Relaxed surfaces of Sc5Ti3N8 (R-3m)

Miller indices refer to the conventional cell with roughly a = 6.2 Å, c = 15.3 Å. A slab's termination, or an adsorbate's site, needn't be the most stable one. Unless it was free, the lattice is the bulk crystal's, which may come from another functional.

A (01-12) slab (24 N, 15 Sc and 9 Ti atoms), relaxed in r2SCAN+rVV10 with the first 16 atoms held:
48
Lattice="6.1807 0 0 0 6.1972 0 0 0 25.9255" pbc="T T F"
N 3.09 6.182 11.826
Sc 1.545 1.59 11.866
Sc 4.636 1.59 11.866
N 0 3.196 11.905
N 3.09 3.204 11.866
Ti 1.545 4.689 11.866
Ti 4.636 4.689 11.866
N 0 6.174 11.866
N 1.513 4.665 14.009
N 4.668 4.665 14.009
Sc 0 0.049 14.054
Sc 3.09 0.049 14.054
N 1.513 1.631 14.099
N 4.668 1.631 14.099
Ti 0 3.148 14.054
Sc 3.09 3.148 14.054
N 0 0.105 7.463
N 3.09 0.098 7.521
N 0 3.037 7.481
N 3.09 3.033 7.463
Sc 1.548 4.675 7.501
Sc 4.632 4.675 7.501
Ti 1.55 1.567 7.652
Ti 4.631 1.567 7.652
N 1.571 1.554 9.614
N 4.609 1.554 9.614
Sc 0 0.013 9.691
Sc 0 3.163 9.705
Sc 3.09 3.151 9.689
N 1.577 4.71 9.676
N 4.603 4.71 9.676
Ti 3.09 6.185 9.699
Ti 1.524 1.624 16.23
Ti 4.657 1.624 16.23
N 0 3.104 16.237
Sc 1.534 4.692 16.222
Sc 4.647 4.692 16.222
N 0 0.125 16.27
N 3.09 0.107 16.285
N 3.09 3.095 16.27
Ti 3.09 0.078 18.236
Sc 0 0.065 18.424
N 1.588 1.575 18.381
N 4.593 1.575 18.381
Sc 0 3.155 18.383
Sc 3.09 3.168 18.422
N 1.591 4.763 18.439
N 4.59 4.763 18.439
